Relaxed structures from a DFT study of the gas-phase reaction RuCp2 + Si(NH2)4 → Ru(NH2)Cp + Si(NH2)3(cyclo[CHCHCHCHCH]); second reactant: a molecular model of an amino group, surface modeled: silicon nitride

They can include metastable forms and fragments. Learned potentials proposed many of the starting structures.

A free molecule (5 C, 7 H, 1 N and 1 Ru atoms, singlet), relaxed in ωB97X-D3(BJ):
14
pbc="F F F"
Ru 0.789 -0.332 -0.099
C -1.206 -0.353 -0.771
H -1.514 -0.588 -1.789
C -1.128 -1.281 0.316
H -1.33 -2.35 0.256
C -0.694 -0.578 1.476
H -0.512 -1.015 2.457
C -0.499 0.796 1.122
H -0.176 1.588 1.797
C -0.827 0.949 -0.275
H -0.824 1.879 -0.842
N 2.303 0.334 -1.039
H 3.155 -0.222 -1.029
H 2.465 1.171 -1.581

An intermediate (10 C, 18 H, 4 N, 1 Ru and 1 Si atoms, singlet), relaxed in ωB97X-D3(BJ):
34
pbc="F F F"
Ru -1.047 0.386 -0.024
C -2.529 1.141 -1.409
H -2.364 1.364 -2.463
C -3.024 -0.09 -0.875
H -3.235 -0.995 -1.445
C -3.157 0.05 0.531
H -3.516 -0.72 1.213
C -2.762 1.391 0.89
H -2.775 1.82 1.892
C -2.381 2.06 -0.301
H -2.042 3.094 -0.367
C -0.592 -0.666 1.91
H -1.447 -0.454 2.553
C -0.014 -2.019 1.806
H -0.569 -2.942 1.994
C 1.278 -1.927 1.42
H 1.948 -2.769 1.226
C 1.657 -0.503 1.174
H 2.578 -0.193 1.687
C 0.424 0.265 1.611
H 0.497 1.262 2.053
N 2.618 -1.119 -1.85
H 3.539 -0.931 -2.209
H 2.219 -1.97 -2.205
Si 1.838 -0.079 -0.705
N 0.154 -1.018 -1.01
H 0.122 -1.953 -0.624
H -0.099 -1.082 -1.99
N 3.243 1.052 -0.699
H 3.197 1.828 -0.051
H 4.154 0.627 -0.581
N 0.641 1.335 -0.872
H 0.978 2.186 -0.436
H 0.467 1.57 -1.844
